Relaxed crystal structures

Na2MgF4 (I4/mmm), relaxed in r2SCAN+rVV10:
{"group": "I4/mmm", "cell": {"a": 3.827, "c": 11.694}, "sites": [["Na", "4e", 0, 0, 0.3532], ["Mg", "2a", 0, 0, 0], ["F", "4c", 0, 0.5, 0], ["F", "4e", 0, 0, 0.1676]]}

Li2BeF4 (Fd-3m), relaxed in r2SCAN+rVV10:
{"group": "Fd-3m", "origin": 2, "cell": {"a": 7.691}, "sites": [["Li", "16d", 0.5, 0.5, 0.5], ["Be", "8a", 0.125, 0.125, 0.125], ["F", "32e", 0.2434, 0.2434, 0.2434]]}

Li2BeF4 (Fd-3m), relaxed in r2SCAN:
{"group": "Fd-3m", "origin": 2, "cell": {"a": 7.722}, "sites": [["Li", "16d", 0.5, 0.5, 0.5], ["Be", "8a", 0.125, 0.125, 0.125], ["F", "32e", 0.2431, 0.2431, 0.2431]]}

Li2CaF4 (I422), relaxed in r2SCAN+rVV10:
{"group": "I422", "cell": {"a": 5.584, "c": 4.858}, "sites": [["Ca", "2a", 0, 0, 0], ["Li", "4c", 0, 0.5, 0], ["F", "8j", 0.1732, 0.6732, 0.25]]}

Li2SrF4 (I-4), relaxed in r2SCAN+rVV10:
{"group": "I-4", "cell": {"a": 5.337, "c": 6.201}, "sites": [["Li", "2a", 0, 0, 0], ["Li", "2c", 0, 0.5, 0.25], ["Sr", "2b", 0, 0, 0.5], ["F", "8g", 0.1793, 0.2232, 0.164]]}

Li2BeF4 (Pnma), relaxed in r2SCAN+rVV10:
{"group": "Pnma", "cell": {"a": 9.683, "b": 5.68, "c": 4.521}, "sites": [["Li", "4a", 0, 0, 0], ["Li", "4c", 0.2765, 0.25, 0.9864], ["Be", "4c", 0.0928, 0.25, 0.418], ["F", "4c", 0.0899, 0.25, 0.7557], ["F", "4c", 0.4443, 0.25, 0.2243], ["F", "8d", 0.1625, 0.0315, 0.2753]]}

Li2BeF4 (R-3), relaxed in r2SCAN+rVV10:
{"group": "R-3", "cell": {"a": 13.197, "c": 8.827}, "sites": [["Li", "18f", 0.018, 0.2079, 0.0853], ["Li", "18f", 0.0213, 0.2154, 0.4186], ["Be", "18f", 0.2128, 0.1964, 0.2497], ["F", "18f", 0.106, 0.2163, 0.2528], ["F", "18f", 0.3247, 0.3184, 0.2484], ["F", "18f", 0.2109, 0.1271, 0.3937], ["F", "18f", 0.2043, 0.1276, 0.1036]]}
